Relaxed point defects in SnGe7Te8 (R3m)

Each is one defect in a periodic cell, named by the atoms that it adds and removes. Nearby atoms may have rearranged, and its site needn't be the most stable one. Unless it was free, the lattice is the bulk crystal's, which may come from another functional.

Na in place of one Ge atom (Ge27NaSn4Te32, charge -1), loosely relaxed in r2SCAN+rVV10:
64
Lattice="-8.4153 -4.8586 7.2788 0 9.7171 7.2788 -8.4153 4.8586 -7.2788" pbc="T T T"
Te -10.532 3.504 -5.161
Te -8.404 7.165 -5.236
Ge -8.401 2.564 -3.68
Te -10.449 8.388 -1.766
Te -6.371 8.384 -1.74
Te -8.358 11.967 -1.74
Te -12.625 4.686 -1.607
Te -8.418 4.725 -1.621
Te -4.212 4.662 -1.624
Ge -4.192 0.136 -0.098
Ge -12.636 0.18 -0.063
Ge -8.429 7.483 -0.1
Sn -0.033 0.026 0.007
Sn -8.409 0.094 0.023
Ge -10.513 3.822 -0.014
Ge -6.302 3.8 -0.015
Na -10.53 10.881 0.108
Te -4.22 2.235 1.949
Te -12.616 2.275 1.999
Te -14.72 5.905 1.997
Te -10.506 5.923 2
Te -6.339 5.906 1.996
Te -2.097 5.889 1.971
Te -8.406 9.593 2.017
Te -6.288 13.175 2.001
Te -8.425 2.341 2.083
Te -4.209 9.623 2.091
Te -12.628 9.664 2.105
Ge -12.622 -2.319 3.615
Ge -8.409 -2.281 3.598
Ge -4.213 -2.335 3.63
Ge -2.103 1.281 3.573
Ge -14.729 1.385 3.602
Ge -10.515 1.392 3.634
Ge -6.299 1.385 3.6
Ge -12.613 5.039 3.593
Ge -8.411 4.99 3.612
Ge -4.202 5.05 3.615
Ge -10.508 8.695 3.61
Ge -6.243 8.61 3.699
Te -6.39 3.532 5.539
Te -4.265 7.142 5.538
Te -2.169 10.818 5.543
Te -8.423 -0.155 5.638
Te -10.462 3.52 5.565
Te -8.442 7.106 5.625
Te -12.603 7.151 5.615
Te -14.686 10.812 5.596
Te -10.597 10.828 5.589
Te -6.236 10.808 5.582
Ge -8.413 2.615 7.211
Ge -14.742 6.259 7.188
Ge -6.287 6.253 7.187
Ge -10.514 -1.062 7.27
Ge -6.327 -1.061 7.257
Sn -12.631 2.534 7.305
Sn -4.193 2.558 7.278
Ge -10.522 6.24 7.271
Te -8.429 4.688 9.279
Te -10.529 8.314 9.284
Te -6.311 8.313 9.283
Ge -8.422 0.135 10.91
Ge -10.522 3.819 10.928
Ge -6.382 3.752 10.979
